Relaxed structures from a DFT study of the fcc Cu(111) / 11 atomic planes of Ta-terminated rock-salt TaN(111) / fcc Cu(111) junction

They can include metastable forms and reference structures, such as a clean host or a free molecule. Learned potentials proposed many of the starting structures, and made any amorphous part.

The stack (Cu130N45Ta54), relaxed in r2SCAN under constraints:
229
Lattice="9.1866 0 0 -4.5933 7.9558 0 0 0 48" pbc="T T F"
Cu 5.3 0.204 6.5
Cu 2.827 0.816 6.5
Cu 0.353 1.428 6.5
Cu 7.067 2.04 6.5
Cu 4.593 2.652 6.5
Cu 2.12 3.264 6.5
Cu -0.353 3.876 6.5
Cu 6.36 4.488 6.5
Cu 3.887 5.1 6.5
Cu 1.413 5.712 6.5
Cu -1.06 6.324 6.5
Cu -3.533 6.936 6.5
Cu 3.18 7.548 6.5
Cu 1.413 0.408 8.553
Cu 8.127 1.02 8.553
Cu 5.653 1.632 8.553
Cu 3.18 2.244 8.553
Cu 0.707 2.856 8.553
Cu -1.767 3.468 8.553
Cu 4.947 4.08 8.553
Cu 2.473 4.692 8.553
Cu 0 5.304 8.553
Cu -2.473 5.916 8.553
Cu 4.24 6.528 8.553
Cu 1.767 7.14 8.553
Cu -0.707 7.752 8.553
Cu 9.161 0 10.562
Cu 6.685 0.615 10.604
Cu 4.26 1.221 10.58
Cu 1.781 1.845 10.567
Cu -0.726 2.46 10.581
Cu 6.002 3.055 10.589
Cu 3.545 3.681 10.613
Cu 1.062 4.278 10.641
Cu -1.407 4.873 10.619
Cu 5.29 5.48 10.576
Cu 2.817 6.117 10.636
Cu 0.35 6.716 10.642
Cu -2.111 7.316 10.572
Cu 2.871 0.78 12.541
Cu 0.367 1.476 12.529
Cu -3.594 6.914 12.519
Cu 5.238 0.171 12.73
Cu 7.059 2.077 12.658
Cu 4.624 2.616 12.664
Cu 2.228 3.269 12.677
Cu -0.308 3.825 12.737
Cu 6.32 4.463 12.65
Cu 3.893 5.149 12.725
Cu 1.41 5.698 12.736
Cu -1.103 6.224 12.697
Cu 3.102 7.638 12.65
Cu 1.416 0.386 14.361
Cu 8.349 1.393 14.712
Cu -2.938 5.899 14.712
Cu 4.022 6.885 14.729
Cu 5.85 1.553 14.788
Cu 3.414 1.841 14.769
Cu 1.158 2.801 14.791
Cu -1.843 3.641 14.778
Cu 4.799 3.92 14.776
Cu 1.583 7.135 14.847
Cu -0.939 7.374 14.826
Cu 2.571 4.804 14.862
Cu 0.063 5.107 14.866
Ta 1.385 0.373 16.832
Ta 7.484 0.375 16.925
Ta -0.199 3.045 16.932
Ta 5.985 3.034 16.95
Ta 4.47 5.646 16.923
Ta -1.646 5.651 16.931
Ta 4.517 0.458 17.026
Ta 2.987 3.105 17.014
Ta 1.43 5.717 17.113
N 2.823 1.236 18.141
N -0.138 1.257 18.16
N 1.319 3.837 18.186
N -1.703 3.92 18.235
N -3.204 6.579 18.165
N -0.24 6.59 18.204
N 6.165 1.36 18.305
N 4.615 4.004 18.31
N 3.141 6.676 18.275
Ta 4.451 2.13 19.361
Ta 2.916 4.822 19.37
Ta 1.424 7.432 19.372
Ta 1.353 2.115 19.532
Ta -0.159 4.798 19.528
Ta -1.734 7.459 19.531
Ta 7.699 2.251 19.633
Ta 6.151 4.921 19.643
Ta 4.645 7.576 19.597
N 4.542 0.429 20.719
N 7.485 0.362 20.682
N 5.939 3.017 20.665
N 3.013 3.077 20.715
N 1.48 5.732 20.732
N 4.404 5.689 20.673
N 1.665 0.552 21.013
N 0.148 3.21 20.979
N -1.388 5.864 20.971
Ta -0.096 1.316 21.986
Ta -1.621 3.96 21.982
Ta -3.151 6.601 21.988
Ta 4.553 3.998 22.146
Ta 3.014 6.64 22.15
Ta 6.078 1.35 22.15
Ta 3.249 1.458 22.221
Ta 1.725 4.101 22.213
Ta 0.189 6.76 22.209
N 1.476 2.202 23.232
N -0.056 4.856 23.22
N -1.584 7.5 23.224
N 7.759 2.304 23.439
N 6.223 4.952 23.433
N 4.688 7.599 23.427
N 4.844 2.403 23.643
N 3.316 5.047 23.646
N 1.784 7.702 23.635
Ta 4.605 0.489 24.646
Ta 1.776 0.598 24.717
Ta 3.071 3.143 24.657
Ta 0.245 3.263 24.717
Ta 1.535 5.802 24.654
Ta -1.293 5.905 24.72
Ta 7.95 0.631 24.881
Ta 6.411 3.302 24.878
Ta 4.881 5.944 24.885
N 6.189 1.396 25.853
N 4.648 4.04 25.895
N 3.112 6.693 25.887
N 3.312 1.519 26.148
N 1.781 4.171 26.134
N 0.368 1.586 26.184
N -1.143 4.214 26.194
N 0.248 6.826 26.152
N -2.678 6.886 26.202
Ta 6.295 4.982 27.224
Ta 4.748 7.652 27.233
Ta 7.802 2.328 27.27
Ta 4.995 2.445 27.335
Ta 3.419 5.105 27.338
Ta 1.907 7.788 27.334
Ta 1.836 2.471 27.495
Ta 0.344 5.081 27.496
Ta -1.191 7.774 27.506
N 1.688 0.588 28.561
N 0.119 3.228 28.591
N -1.354 5.9 28.556
N 4.963 5.983 28.631
N 5.03 0.711 28.724
N 7.992 0.69 28.706
N 3.5 3.313 28.662
N 6.464 3.324 28.702
N 1.94 6.067 28.68
Ta 3.336 1.49 29.841
Ta 1.83 4.186 29.753
Ta 0.37 1.573 29.942
Ta -1.21 4.258 29.943
Ta 4.906 4.253 29.935
Ta 0.273 6.799 29.853
Ta -2.724 6.869 29.917
Ta 3.459 6.859 29.934
Ta 6.468 1.574 30.034
Cu 4.199 2.531 32.04
Cu 1.677 2.769 32.02
Cu 3.197 4.797 32.001
Cu 0.69 5.101 32.005
Cu 4.441 0.108 32.097
Cu 2.005 0.395 32.078
Cu -0.761 3.02 32.138
Cu -1.538 5.985 32.091
Cu 5.104 6.263 32.089
Cu 2.103 7.104 32.075
Cu 8.692 0.555 32.155
Cu 6.199 4.006 32.155
Cu 6.44 1.564 32.505
Cu 2.618 1.778 34.136
Cu 1.852 4.207 34.13
Cu -0.63 4.756 34.142
Cu 3.57 6.08 34.129
Cu 0.161 2.267 34.216
Cu 4.366 3.682 34.169
Cu -3.057 5.443 34.216
Cu 1.035 6.636 34.19
Cu -1.361 7.289 34.203
Cu -3.797 7.828 34.208
Cu 7.489 0.475 34.338
Cu 4.985 1.17 34.325
Cu 6.857 2.992 34.347
Cu 2.914 3.189 36.224
Cu 0.447 3.788 36.231
Cu 4.671 5.033 36.247
Cu 2.201 5.628 36.225
Cu 6.076 0.105 36.299
Cu 3.597 0.729 36.287
Cu 1.172 1.335 36.262
Cu 7.883 1.95 36.304
Cu 5.375 2.59 36.294
Cu -2.026 4.426 36.29
Cu -0.282 6.225 36.254
Cu -2.738 6.851 36.277
Cu 3.989 7.446 36.285
Cu 2.204 0.318 38.313
Cu -0.269 0.93 38.313
Cu 6.444 1.542 38.313
Cu 3.971 2.154 38.313
Cu 1.498 2.766 38.313
Cu -0.976 3.378 38.313
Cu 5.738 3.99 38.313
Cu 3.264 4.602 38.313
Cu 0.791 5.214 38.313
Cu -1.682 5.826 38.313
Cu 5.031 6.438 38.313
Cu 2.558 7.05 38.313
Cu 0.084 7.662 38.313
Cu 7.504 0.522 40.366
Cu 5.031 1.134 40.366
Cu 2.558 1.746 40.366
Cu 0.084 2.358 40.366
Cu 6.798 2.97 40.366
Cu 4.324 3.582 40.366
Cu 1.851 4.194 40.366
Cu -0.622 4.806 40.366
Cu -3.096 5.418 40.366
Cu 3.618 6.03 40.366
Cu 1.144 6.642 40.366
Cu -1.329 7.254 40.366
Cu -3.802 7.866 40.366

The stack (Cu130N45Ta54), relaxed in r2SCAN under constraints:
229
Lattice="9.1866 0 0 -4.5933 7.9558 0 0 0 48" pbc="T T F"
Cu 5.3 0.204 6.5
Cu 2.827 0.816 6.5
Cu 0.353 1.428 6.5
Cu 7.067 2.04 6.5
Cu 4.593 2.652 6.5
Cu 2.12 3.264 6.5
Cu -0.353 3.876 6.5
Cu 6.36 4.488 6.5
Cu 3.887 5.1 6.5
Cu 1.413 5.712 6.5
Cu -1.06 6.324 6.5
Cu -3.533 6.936 6.5
Cu 3.18 7.548 6.5
Cu 1.413 0.408 8.553
Cu 8.127 1.02 8.553
Cu 5.653 1.632 8.553
Cu 3.18 2.244 8.553
Cu 0.707 2.856 8.553
Cu -1.767 3.468 8.553
Cu 4.947 4.08 8.553
Cu 2.473 4.692 8.553
Cu 0 5.304 8.553
Cu -2.473 5.916 8.553
Cu 4.24 6.528 8.553
Cu 1.767 7.14 8.553
Cu -0.707 7.752 8.553
Cu 6.686 0.612 10.569
Cu 4.214 1.225 10.615
Cu 1.783 1.835 10.577
Cu -0.7 2.461 10.573
Cu 5.986 3.072 10.58
Cu 3.528 3.666 10.59
Cu 1.064 4.296 10.621
Cu -1.41 4.893 10.642
Cu 5.3 5.476 10.605
Cu 2.813 6.092 10.584
Cu 0.345 6.731 10.643
Cu -2.124 7.33 10.636
Cu 4.594 7.924 10.563
Cu 0.385 1.38 12.522
Cu 7.056 2.096 12.541
Cu 3.118 7.536 12.534
Cu 5.225 0.292 12.683
Cu 2.764 0.789 12.727
Cu 4.592 2.694 12.666
Cu 2.149 3.236 12.651
Cu -0.258 3.881 12.699
Cu 6.404 4.449 12.728
Cu 3.846 5.075 12.659
Cu 1.422 5.773 12.743
Cu -1.058 6.319 12.738
Cu -3.584 6.82 12.65
Cu 8.116 1.04 14.367
Cu 1.181 0.034 14.732
Cu 0.934 2.454 14.709
Cu 3.782 6.53 14.717
Cu 5.857 2.023 14.773
Cu 3.368 2.177 14.777
Cu -1.351 3.452 14.827
Cu 4.892 4.278 14.79
Cu 2.347 4.527 14.779
Cu -2.405 5.752 14.85
Cu 1.565 7.544 14.796
Cu 0.119 5.438 14.868
Cu -0.88 7.76 14.865
Ta 8.147 0.967 16.838
Ta 2.041 1.022 16.926
Ta 0.501 3.678 16.934
Ta 2.029 6.232 16.934
Ta 5.094 6.265 16.927
Ta 4.979 1.002 17.015
Ta 3.544 3.64 16.951
Ta 6.503 3.654 17.026
Ta -1.095 6.304 17.118
N 6.687 1.81 18.133
N 0.472 1.863 18.165
N -1.019 4.423 18.202
N 2.029 4.496 18.242
N 0.593 7.161 18.196
N 3.547 7.169 18.171
N 3.389 1.967 18.312
N 4.906 4.627 18.31
N -2.786 7.309 18.277
Ta 3.524 0.084 19.373
Ta 5.093 2.754 19.364
Ta -2.578 5.445 19.376
Ta 6.664 0.112 19.529
Ta -1.016 2.706 19.533
Ta 0.493 5.398 19.523
Ta 0.278 0.203 19.598
Ta 1.826 2.832 19.643
Ta 3.371 5.502 19.649
N 2.035 0.942 20.683
N 4.991 1.036 20.721
N 3.586 3.602 20.669
N 6.519 3.684 20.721
N -1.135 6.336 20.738
N 5.118 6.284 20.692
N 7.862 1.151 21.019
N 0.195 3.808 20.973
N 1.719 6.464 20.965
Ta 0.441 1.917 21.983
Ta 1.965 4.564 21.979
Ta 3.484 7.202 21.976
Ta 3.442 1.932 22.153
Ta 6.276 2.051 22.229
Ta 4.971 4.574 22.15
Ta -1.382 4.698 22.212
Ta -2.664 7.229 22.161
Ta 0.154 7.358 22.215
N 6.515 0.141 23.239
N -1.138 2.8 23.232
N 0.398 5.445 23.225
N 0.245 0.237 23.415
N 1.771 2.904 23.429
N 3.298 5.547 23.425
N -2.975 5.63 23.642
N 3.151 0.34 23.651
N 4.682 2.983 23.65
Ta 4.925 1.072 24.664
Ta 7.766 1.193 24.725
Ta 6.467 3.737 24.665
Ta 0.098 3.844 24.724
Ta -1.196 6.388 24.66
Ta 1.627 6.496 24.73
Ta 1.568 1.242 24.872
Ta 3.11 3.893 24.876
Ta 4.631 6.539 24.868
N 3.333 1.995 25.889
N 4.871 4.638 25.882
N -2.792 7.284 25.854
N 6.215 2.112 26.147
N -0.031 2.162 26.207
N -1.444 4.749 26.168
N 1.509 4.798 26.193
N 0.093 7.419 26.178
N 3.047 7.476 26.205
Ta 3.248 5.584 27.248
Ta 0.204 0.279 27.289
Ta 2.979 0.402 27.311
Ta 1.712 2.915 27.276
Ta 4.55 3.062 27.332
Ta -3.115 5.718 27.312
Ta 6.188 0.428 27.51
Ta -1.508 2.999 27.516
Ta 0.04 5.658 27.48
N 7.879 1.162 28.649
N 4.521 1.258 28.611
N 0.149 3.815 28.633
N 1.687 6.51 28.576
N -1.541 6.579 28.604
N 1.514 1.302 28.74
N 3.016 3.928 28.688
N 6.114 3.939 28.651
N 4.595 6.604 28.7
Ta 6.173 2.073 29.842
Ta 4.619 4.79 29.847
Ta 3.127 2.151 29.931
Ta -1.48 4.798 29.893
Ta -2.973 7.442 29.916
Ta 0.065 7.415 29.863
Ta 1.506 4.849 29.956
Ta 3.048 7.419 29.973
Ta -0.029 2.183 30.055
Cu 4.855 0.94 32.034
Cu 4.518 3.31 32.03
Cu 6.03 5.354 32.027
Cu 7.041 3.109 32.053
Cu 2.097 3.602 32.115
Cu -0.167 4.559 32.147
Cu 3.524 5.679 32.073
Cu 1.285 6.565 32.09
Cu -1.258 6.81 32.05
Cu -4.239 7.656 32.111
Cu 7.288 0.715 32.182
Cu 2.373 1.096 32.157
Cu 0.155 2.119 32.517
Cu 5.483 2.321 34.13
Cu 4.706 4.757 34.15
Cu -2.748 6.642 34.149
Cu 3.666 0.437 34.205
Cu 3.008 2.833 34.21
Cu -1.971 4.243 34.19
Cu 2.212 5.33 34.167
Cu -0.215 6.008 34.209
Cu 3.901 7.202 34.232
Cu 1.505 7.842 34.224
Cu 1.174 1.031 34.358
Cu 7.867 1.755 34.35
Cu 0.524 3.568 34.35
Cu 5.767 3.749 36.237
Cu 3.3 4.354 36.242
Cu 5.061 6.19 36.245
Cu 2.258 0.059 36.302
Cu -0.252 0.673 36.319
Cu 6.456 1.295 36.298
Cu 4.024 1.905 36.265
Cu 1.551 2.52 36.314
Cu -0.953 3.164 36.315
Cu 0.824 4.996 36.303
Cu -1.661 5.599 36.261
Cu 2.574 6.79 36.278
Cu 0.116 7.417 36.287
Cu 7.529 0.275 38.328
Cu 5.055 0.887 38.328
Cu 2.582 1.499 38.328
Cu 0.109 2.111 38.328
Cu 6.822 2.723 38.328
Cu 4.349 3.335 38.328
Cu 1.876 3.947 38.328
Cu -0.598 4.559 38.328
Cu 6.115 5.171 38.328
Cu 3.642 5.783 38.328
Cu 1.169 6.395 38.328
Cu -1.304 7.007 38.328
Cu -3.778 7.619 38.328
Cu 3.642 0.479 40.382
Cu 1.169 1.091 40.382
Cu 7.882 1.703 40.382
Cu 5.409 2.315 40.382
Cu 2.935 2.927 40.382
Cu 0.462 3.539 40.382
Cu -2.011 4.151 40.382
Cu 4.702 4.763 40.382
Cu 2.229 5.375 40.382
Cu -0.244 5.987 40.382
Cu -2.718 6.599 40.382
Cu 3.995 7.211 40.382
Cu 1.522 7.823 40.382

The stack (Cu130N45Ta54), relaxed in r2SCAN under constraints:
229
Lattice="9.1866 0 0 -4.5933 7.9558 0 0 0 48" pbc="T T F"
Cu 5.278 0.086 6.5
Cu 2.804 0.698 6.5
Cu 0.331 1.31 6.5
Cu 7.044 1.922 6.5
Cu 4.571 2.534 6.5
Cu 2.098 3.146 6.5
Cu -0.376 3.758 6.5
Cu 6.338 4.37 6.5
Cu 3.864 4.982 6.5
Cu 1.391 5.594 6.5
Cu -1.082 6.206 6.5
Cu -3.556 6.818 6.5
Cu 3.158 7.43 6.5
Cu 1.391 0.29 8.553
Cu 8.104 0.902 8.553
Cu 5.631 1.514 8.553
Cu 3.158 2.126 8.553
Cu 0.684 2.738 8.553
Cu -1.789 3.35 8.553
Cu 4.924 3.962 8.553
Cu 2.451 4.574 8.553
Cu -0.022 5.186 8.553
Cu -2.496 5.798 8.553
Cu 4.218 6.41 8.553
Cu 1.744 7.022 8.553
Cu -0.729 7.634 8.553
Cu 6.696 0.506 10.573
Cu 4.195 1.117 10.58
Cu 1.736 1.71 10.59
Cu -0.728 2.34 10.621
Cu 5.984 2.939 10.643
Cu 3.509 3.521 10.606
Cu 1.022 4.136 10.583
Cu -1.446 4.776 10.642
Cu 5.27 5.375 10.637
Cu 2.803 5.969 10.564
Cu 0.302 6.613 10.568
Cu -2.171 7.225 10.615
Cu 4.585 7.835 10.578
Cu 5.266 0.138 12.541
Cu 1.324 5.576 12.532
Cu 3.185 7.379 12.524
Cu 2.8 0.737 12.665
Cu 0.353 1.279 12.652
Cu 7.134 1.926 12.7
Cu 4.613 2.491 12.731
Cu 2.051 3.115 12.66
Cu -0.373 3.815 12.741
Cu 6.334 4.365 12.739
Cu 3.808 4.862 12.654
Cu -1.16 6.291 12.68
Cu -3.622 6.79 12.729
Cu 1.727 7.029 14.367
Cu 8.328 0.491 14.712
Cu 1.99 4.572 14.717
Cu 3.987 6.029 14.735
Cu 4.065 0.071 14.77
Cu 1.576 0.227 14.777
Cu 6.05 1.488 14.831
Cu 3.101 2.326 14.791
Cu 0.552 2.571 14.78
Cu -0.23 5.588 14.795
Cu -1.674 3.484 14.868
Cu 4.997 3.791 14.853
Cu -2.671 5.809 14.865
Ta 1.771 6.978 16.838
Ta 7.901 1.73 16.933
Ta 0.242 4.284 16.934
Ta 3.306 4.319 16.928
Ta 4.846 7.03 16.927
Ta 1.755 1.692 16.952
Ta 4.716 1.707 17.029
Ta -1.402 7.012 17.013
Ta 6.303 4.358 17.119
N 0.305 7.817 18.131
N 0.24 2.547 18.244
N 6.382 2.477 18.203
N -1.193 5.215 18.193
N 1.76 5.224 18.17
N 3.28 7.875 18.168
N 1.604 0.019 18.314
N 3.116 2.682 18.31
N 4.614 5.362 18.278
Ta 3.307 0.81 19.366
Ta 4.82 3.497 19.375
Ta -2.856 6.091 19.372
Ta 6.38 0.758 19.532
Ta -1.295 3.452 19.525
Ta 0.283 6.122 19.529
Ta 0.041 0.885 19.648
Ta 1.582 3.557 19.647
Ta 3.085 6.213 19.599
N 1.802 1.659 20.673
N 4.733 1.738 20.723
N 3.328 4.334 20.693
N 6.262 4.389 20.739
N -1.391 7.045 20.72
N 4.841 6.95 20.68
N 7.59 1.858 20.972
N -0.069 4.52 20.966
N 1.484 7.16 21.02
Ta 0.173 2.619 21.973
Ta 1.697 5.253 21.977
Ta 3.248 7.925 21.989
Ta 4.489 0.103 22.226
Ta 3.188 2.626 22.155
Ta 6.018 2.749 22.216
Ta 4.732 5.285 22.159
Ta -1.636 5.414 22.215
Ta -2.941 7.937 22.151
N 6.266 0.849 23.239
N -1.393 3.502 23.228
N 0.131 6.149 23.231
N -0.019 0.952 23.426
N 1.511 3.597 23.425
N 3.052 6.251 23.418
N 2.894 1.032 23.648
N 4.421 3.692 23.646
N -3.227 6.344 23.653
Ta 4.673 1.795 24.662
Ta 7.498 1.906 24.73
Ta 6.199 4.43 24.663
Ta -0.148 4.547 24.729
Ta -1.448 7.085 24.666
Ta 1.373 7.193 24.723
Ta 1.309 1.935 24.866
Ta 2.842 4.605 24.869
Ta 4.386 7.247 24.881
N 1.554 0.039 25.885
N 3.07 2.689 25.858
N 4.61 5.346 25.882
N 4.424 0.151 26.162
N 7.373 0.2 26.193
N 5.958 2.815 26.181
N -0.271 2.876 26.207
N -1.696 5.469 26.153
N 1.244 5.517 26.21
Ta -0.073 0.985 27.248
Ta 2.753 1.118 27.315
Ta 1.478 3.635 27.289
Ta 4.255 3.762 27.312
Ta 2.988 6.269 27.279
Ta -3.366 6.416 27.328
Ta 5.902 1.048 27.488
Ta -1.731 3.779 27.508
Ta -0.227 6.368 27.519
N 7.553 1.91 28.576
N 4.324 1.987 28.606
N -0.044 4.52 28.642
N 5.797 4.617 28.616
N 1.435 7.161 28.64
N 1.276 2.002 28.702
N 2.788 4.655 28.744
N -1.808 7.289 28.651
N 4.291 7.285 28.687
Ta -1.739 5.428 29.849
Ta 1.297 0.188 29.852
Ta 4.385 0.196 29.881
Ta 2.892 2.841 29.921
Ta 5.933 2.817 29.864
Ta 4.403 5.508 29.932
Ta 7.373 0.252 29.954
Ta -0.27 2.819 29.974
Ta 1.238 5.53 30.054
Cu 2.717 0.76 32.025
Cu 6.143 4.296 32.038
Cu -3.388 6.666 32.034
Cu 0.22 1.098 32.078
Cu 7.161 1.967 32.089
Cu 4.614 2.217 32.051
Cu 1.643 3.073 32.12
Cu -0.865 6.47 32.054
Cu 3.384 6.98 32.117
Cu 1.108 7.924 32.143
Cu -0.608 4.078 32.181
Cu 3.663 4.463 32.162
Cu 1.451 5.495 32.514
Cu 3.128 2.049 34.149
Cu -2.418 5.682 34.132
Cu 1.397 0.161 34.151
Cu 8.091 0.739 34.171
Cu 5.663 1.416 34.209
Cu 0.594 2.607 34.238
Cu -1.801 3.248 34.222
Cu 4.951 3.8 34.209
Cu 4.29 6.196 34.212
Cu -0.687 7.607 34.189
Cu -0.031 5.119 34.346
Cu 2.456 4.396 34.359
Cu 1.808 6.937 34.351
Cu 1.749 1.593 36.247
Cu -2.138 7.108 36.237
Cu 4.582 7.713 36.244
Cu 6.698 0.401 36.306
Cu 4.214 1.003 36.261
Cu -0.738 2.194 36.28
Cu 5.992 2.822 36.288
Cu 3.538 3.419 36.303
Cu 1.029 4.033 36.32
Cu -1.447 4.655 36.296
Cu 5.306 5.265 36.266
Cu 2.831 5.881 36.315
Cu 0.329 6.523 36.315
Cu 2.8 0.572 38.329
Cu 0.327 1.184 38.329
Cu 7.04 1.796 38.329
Cu 4.567 2.408 38.329
Cu 2.093 3.02 38.329
Cu -0.38 3.632 38.329
Cu 6.333 4.244 38.329
Cu 3.86 4.856 38.329
Cu 1.387 5.468 38.329
Cu -1.087 6.079 38.329
Cu -3.56 6.691 38.329
Cu 3.153 7.303 38.329
Cu 0.68 7.915 38.329
Cu 1.387 0.164 40.383
Cu 8.1 0.776 40.383
Cu 5.627 1.388 40.383
Cu 3.153 2 40.383
Cu 0.68 2.612 40.383
Cu -1.793 3.224 40.383
Cu 4.92 3.836 40.383
Cu 2.447 4.448 40.383
Cu -0.027 5.06 40.383
Cu -2.5 5.671 40.383
Cu 4.213 6.283 40.383
Cu 1.74 6.895 40.383
Cu -0.733 7.507 40.383

The stack (Cu129N45Ta54), relaxed in r2SCAN under constraints:
228
Lattice="9.1866 0 0 -4.5933 7.9558 0 0 0 48" pbc="T T F"
Cu 5.3 0.204 6.5
Cu 2.827 0.816 6.5
Cu 0.353 1.428 6.5
Cu 7.067 2.04 6.5
Cu 4.593 2.652 6.5
Cu 2.12 3.264 6.5
Cu -0.353 3.876 6.5
Cu 6.36 4.488 6.5
Cu 3.887 5.1 6.5
Cu 1.413 5.712 6.5
Cu -1.06 6.324 6.5
Cu -3.533 6.936 6.5
Cu 3.18 7.548 6.5
Cu 1.413 0.408 8.553
Cu 8.127 1.02 8.553
Cu 5.653 1.632 8.553
Cu 3.18 2.244 8.553
Cu 0.707 2.856 8.553
Cu -1.767 3.468 8.553
Cu 4.947 4.08 8.553
Cu 2.473 4.692 8.553
Cu 0 5.304 8.553
Cu -2.473 5.916 8.553
Cu 4.24 6.528 8.553
Cu 1.767 7.14 8.553
Cu -0.707 7.752 8.553
Cu 6.685 0.613 10.567
Cu 4.214 1.225 10.613
Cu 1.784 1.835 10.576
Cu -0.7 2.461 10.572
Cu 5.986 3.072 10.579
Cu 3.528 3.666 10.589
Cu 1.063 4.296 10.62
Cu -1.411 4.893 10.642
Cu 5.3 5.476 10.604
Cu 2.812 6.092 10.583
Cu 0.345 6.731 10.641
Cu -2.124 7.33 10.635
Cu 4.594 7.925 10.562
Cu 0.388 1.381 12.52
Cu 7.056 2.095 12.54
Cu 3.118 7.537 12.531
Cu 2.149 3.237 12.65
Cu -3.585 6.821 12.649
Cu 5.224 0.292 12.677
Cu 2.765 0.79 12.725
Cu 4.592 2.694 12.665
Cu -0.259 3.881 12.699
Cu 6.403 4.448 12.727
Cu 3.844 5.075 12.657
Cu 1.42 5.775 12.74
Cu -1.06 6.32 12.737
Cu 8.12 1.039 14.363
Cu 1.183 0.037 14.73
Cu 0.931 2.458 14.707
Cu 3.78 6.531 14.711
Cu 5.858 2.026 14.773
Cu 3.366 2.181 14.775
Cu -1.353 3.453 14.825
Cu 4.888 4.279 14.787
Cu 2.341 4.532 14.775
Cu -2.409 5.754 14.846
Cu 1.564 7.549 14.791
Cu 0.114 5.444 14.865
Cu -0.88 7.765 14.863
Ta 8.137 0.977 16.834
Ta 2.035 1.028 16.927
Ta 3.538 3.647 16.947
Ta 0.493 3.684 16.931
Ta 2.023 6.239 16.929
Ta 5.087 6.272 16.925
Ta 4.974 1.008 17.014
Ta 6.497 3.66 17.024
Ta -1.102 6.31 17.114
N 6.681 1.817 18.138
N 0.464 1.869 18.163
N -1.024 4.433 18.2
N 2.022 4.505 18.236
N 0.587 7.162 18.193
N 3.54 7.178 18.166
N 3.382 1.977 18.309
N 4.9 4.634 18.306
N -2.792 7.315 18.273
Ta 3.519 0.094 19.362
Ta 5.086 2.761 19.362
Ta -2.583 5.452 19.371
Ta 6.657 0.115 19.53
Ta -1.017 2.715 19.533
Ta 0.489 5.402 19.526
Ta 0.269 0.209 19.595
Ta 1.817 2.844 19.638
Ta 3.362 5.509 19.643
N 2.028 0.951 20.665
N 4.979 1.042 20.718
N 3.578 3.61 20.668
N 6.512 3.694 20.713
N -1.143 6.348 20.735
N 5.11 6.289 20.685
N 7.859 1.16 21.017
N 0.19 3.81 20.979
N 1.716 6.47 20.967
Ta 0.44 1.919 21.989
Ta 1.958 4.569 21.978
Ta 3.483 7.213 21.975
Ta 3.42 1.937 22.148
Ta 4.963 4.585 22.144
Ta 6.267 2.067 22.219
Ta -1.398 4.7 22.207
Ta -2.681 7.248 22.156
Ta 0.142 7.37 22.216
N 6.501 0.146 23.228
N -1.145 2.805 23.235
N 0.386 5.461 23.22
N 0.23 0.249 23.433
N 1.76 2.917 23.439
N 3.293 5.555 23.418
N 4.682 2.991 23.643
N -2.979 5.633 23.639
N 3.157 0.342 23.652
Ta 4.926 1.085 24.668
Ta 7.732 1.196 24.707
Ta 6.469 3.74 24.683
Ta 0.081 3.874 24.711
Ta -1.203 6.391 24.66
Ta 1.621 6.504 24.729
Ta 1.583 1.248 24.874
Ta 3.115 3.909 24.871
Ta 4.621 6.529 24.866
N 3.335 2.012 25.891
N 4.875 4.638 25.892
N -2.81 7.293 25.856
N 6.211 2.121 26.139
N -0.02 2.155 26.154
N -1.441 4.763 26.162
N 1.505 4.785 26.184
N 0.094 7.416 26.186
N 3.068 7.489 26.192
Ta 3.241 5.59 27.228
Ta 0.215 0.299 27.303
Ta 2.986 0.405 27.306
Ta 1.704 2.9 27.285
Ta 4.559 3.055 27.33
Ta -3.101 5.723 27.306
Ta 6.222 0.445 27.495
Ta -1.467 2.984 27.494
Ta 0.046 5.627 27.492
N 4.54 1.243 28.588
N 6.152 3.918 28.612
N 1.682 6.516 28.555
N -1.526 6.587 28.589
N 7.924 1.207 28.705
N 0.15 3.758 28.686
N 3.015 3.927 28.671
N 4.605 6.61 28.682
N 1.489 1.316 28.77
Ta 6.183 2.072 29.834
Ta 4.639 4.784 29.79
Ta 0.073 7.418 29.844
Ta 3.131 2.148 29.895
Ta -1.477 4.792 29.869
Ta 1.516 4.841 29.934
Ta -2.971 7.447 29.904
Ta 3.061 7.424 29.934
Ta 0.005 2.172 30.237
Cu 4.798 0.956 31.995
Cu 7.031 3.145 32.016
Cu 4.485 3.331 31.976
Cu 6 5.399 31.972
Cu 3.51 5.679 32
Cu 1.276 6.572 32.046
Cu -1.266 6.823 32.013
Cu 7.224 0.755 32.087
Cu 2.307 1.103 32.079
Cu 2.025 3.539 32.065
Cu -0.173 4.554 32.083
Cu -4.318 7.772 32.05
Cu 5.487 2.345 34.046
Cu 3.622 0.453 34.123
Cu 7.899 1.796 34.13
Cu 3.002 2.838 34.126
Cu 0.492 3.508 34.145
Cu -1.99 4.286 34.107
Cu 4.684 4.775 34.072
Cu 2.178 5.306 34.071
Cu -0.231 6.016 34.128
Cu -2.802 6.693 34.061
Cu 3.851 7.208 34.13
Cu 1.475 7.866 34.136
Cu 1.085 1.101 34.15
Cu 5.745 3.77 36.138
Cu 3.274 4.363 36.143
Cu 5.024 6.21 36.142
Cu 2.206 0.1 36.167
Cu -0.281 0.697 36.173
Cu 6.457 1.316 36.164
Cu 4.014 1.919 36.164
Cu 1.517 2.534 36.175
Cu -0.974 3.171 36.169
Cu 0.787 4.983 36.169
Cu -1.695 5.632 36.159
Cu 2.537 6.794 36.168
Cu 0.087 7.433 36.183
Cu 7.5 0.29 38.206
Cu 5.027 0.902 38.206
Cu 2.553 1.514 38.206
Cu 0.08 2.126 38.206
Cu 6.793 2.738 38.206
Cu 4.32 3.35 38.206
Cu 1.847 3.962 38.206
Cu -0.627 4.574 38.206
Cu 6.087 5.186 38.206
Cu 3.613 5.798 38.206
Cu 1.14 6.41 38.206
Cu -1.333 7.022 38.206
Cu -3.806 7.634 38.206
Cu 3.613 0.494 40.26
Cu 1.14 1.106 40.26
Cu 7.853 1.718 40.26
Cu 5.38 2.33 40.26
Cu 2.907 2.942 40.26
Cu 0.433 3.554 40.26
Cu -2.04 4.166 40.26
Cu 4.673 4.778 40.26
Cu 2.2 5.39 40.26
Cu -0.273 6.002 40.26
Cu -2.746 6.614 40.26
Cu 3.967 7.226 40.26
Cu 1.493 7.838 40.26
